Relaxed structures: AgBi3O6

In AgBi3O6, every O atom was replaced by S or Se. Each began in the structure of AgBi3O6, and the atoms and the lattice relaxed within its symmetry.

AgBi3O6 (P2/m), relaxed in vdW-DF3-opt1 (Quantum ESPRESSO):
{"group": "P2/m", "cell": {"a": 3.917, "b": 5.689, "c": 6.935, "beta": 102.17}, "sites": [["Ag", "1a", 0, 0, 0], ["Bi", "1c", 0, 0, 0.5], ["Bi", "2n", 0.3807, 0.5, 0.2338], ["O", "2l", 0.5, 0.2655, 0.5], ["O", "4o", 0.0985, 0.2443, 0.8096]]}

AgBi3O6 (P2/m), relaxed in HSE03 (our DFT code):
{"group": "P2/m", "cell": {"a": 3.978, "b": 5.656, "c": 6.952, "beta": 100.27}, "sites": [["Ag", "1a", 0, 0, 0], ["Bi", "1c", 0, 0, 0.5], ["Bi", "2n", 0.387, 0.5, 0.2395], ["O", "2l", 0.5, 0.2678, 0.5], ["O", "4o", 0.0626, 0.2415, 0.8022]]}

AgBi3S6 (P-1), relaxed in PBEsol (our DFT code):
{"group": "P-1", "cell": {"a": 4.165, "b": 6.917, "c": 8.619, "alpha": 89.02, "beta": 77.43, "gamma": 80.79}, "sites": [["Ag", "1a", 0, 0, 0], ["Bi", "1b", 0, 0, 0.5], ["Bi", "2i", 0.3319, 0.5351, 0.7769], ["S", "2i", 0.151, 0.6833, 0.0991], ["S", "2i", 0.1963, 0.1572, 0.1985], ["S", "2i", 0.413, 0.2729, 0.5263]]}

AgBi3S6 (P-1), relaxed in vdW-DF3-opt1 (Quantum ESPRESSO):
{"group": "P-1", "cell": {"a": 4.154, "b": 6.975, "c": 8.662, "alpha": 89.04, "beta": 77.46, "gamma": 79.69}, "sites": [["Ag", "1a", 0, 0, 0], ["Bi", "1b", 0, 0, 0.5], ["Bi", "2i", 0.3285, 0.5354, 0.776], ["S", "2i", 0.1486, 0.682, 0.0994], ["S", "2i", 0.2076, 0.1517, 0.1983], ["S", "2i", 0.4024, 0.2759, 0.5252]]}

AgBi3S6 (P-1), relaxed in HSE06 (our DFT code):
{"group": "P-1", "cell": {"a": 4.266, "b": 6.877, "c": 8.755, "alpha": 88.64, "beta": 76.57, "gamma": 82.11}, "sites": [["Ag", "1a", 0, 0, 0], ["Bi", "1b", 0, 0, 0.5], ["Bi", "2i", 0.3307, 0.528, 0.7752], ["S", "2i", 0.1548, 0.6823, 0.0964], ["S", "2i", 0.1655, 0.1653, 0.2], ["S", "2i", 0.4235, 0.267, 0.5309]]}

AgBi3S6 (P-1), relaxed in HSE03 (our DFT code):
{"group": "P-1", "cell": {"a": 4.26, "b": 6.891, "c": 8.763, "alpha": 88.59, "beta": 76.65, "gamma": 82.19}, "sites": [["Ag", "1a", 0, 0, 0], ["Bi", "1b", 0, 0, 0.5], ["Bi", "2i", 0.3309, 0.5286, 0.7756], ["S", "2i", 0.1556, 0.6819, 0.096], ["S", "2i", 0.1661, 0.1649, 0.2005], ["S", "2i", 0.4238, 0.2669, 0.5313]]}

AgBi3Se6 (P-1), relaxed in PBEsol (our DFT code):
{"group": "P-1", "cell": {"a": 4.285, "b": 7.312, "c": 8.934, "alpha": 89.68, "beta": 77.91, "gamma": 78.38}, "sites": [["Ag", "1a", 0, 0, 0], ["Bi", "1b", 0, 0, 0.5], ["Bi", "2i", 0.3162, 0.5415, 0.7796], ["Se", "2i", 0.1444, 0.6826, 0.1021], ["Se", "2i", 0.2297, 0.1459, 0.1996], ["Se", "2i", 0.3912, 0.2799, 0.5206]]}

AgBi3Se6 (P-1), relaxed in vdW-DF3-opt1 (Quantum ESPRESSO):
{"group": "P-1", "cell": {"a": 4.28, "b": 7.374, "c": 8.983, "alpha": 89.71, "beta": 77.74, "gamma": 77.56}, "sites": [["Ag", "1a", 0, 0, 0], ["Bi", "1b", 0, 0, 0.5], ["Bi", "2i", 0.3145, 0.5427, 0.7793], ["Se", "2i", 0.1407, 0.6819, 0.1028], ["Se", "2i", 0.2382, 0.1413, 0.1995], ["Se", "2i", 0.382, 0.2822, 0.5206]]}

AgBi3Se6 (P-1), relaxed in PBEsol+D3(BJ) (VASP) (doubtful: it relaxed to a cell whose proportions differ from the given one's by over 8%):
{"group": "P-1", "cell": {"a": 4.076, "b": 7.39, "c": 8.688, "alpha": 92.11, "beta": 101.52, "gamma": 104.67}, "sites": [["Ag", "1a", 0, 0, 0], ["Bi", "1b", 0, 0, 0.5], ["Bi", "2i", 0.3192, 0.4438, 0.2123], ["Se", "2i", 0.1017, 0.3094, 0.8781], ["Se", "2i", 0.2914, 0.8744, 0.7987], ["Se", "2i", 0.3544, 0.7061, 0.4829]]}

AgBi3Se6 (P-1), relaxed in HSE06 (our DFT code):
{"group": "P-1", "cell": {"a": 4.414, "b": 7.258, "c": 9.099, "alpha": 88.86, "beta": 77.25, "gamma": 80.3}, "sites": [["Ag", "1a", 0, 0, 0], ["Bi", "1b", 0, 0, 0.5], ["Bi", "2i", 0.3132, 0.5304, 0.7768], ["Se", "2i", 0.1595, 0.6794, 0.095], ["Se", "2i", 0.1905, 0.1584, 0.2011], ["Se", "2i", 0.4093, 0.2712, 0.5252]]}

AgBi3Se6 (P-1), relaxed in HSE03 (our DFT code):
{"group": "P-1", "cell": {"a": 4.412, "b": 7.274, "c": 9.102, "alpha": 88.88, "beta": 77.35, "gamma": 80.38}, "sites": [["Ag", "1a", 0, 0, 0], ["Bi", "1b", 0, 0, 0.5], ["Bi", "2i", 0.3133, 0.5311, 0.7773], ["Se", "2i", 0.1597, 0.6794, 0.0951], ["Se", "2i", 0.1916, 0.1585, 0.2015], ["Se", "2i", 0.4099, 0.2713, 0.5254]]}
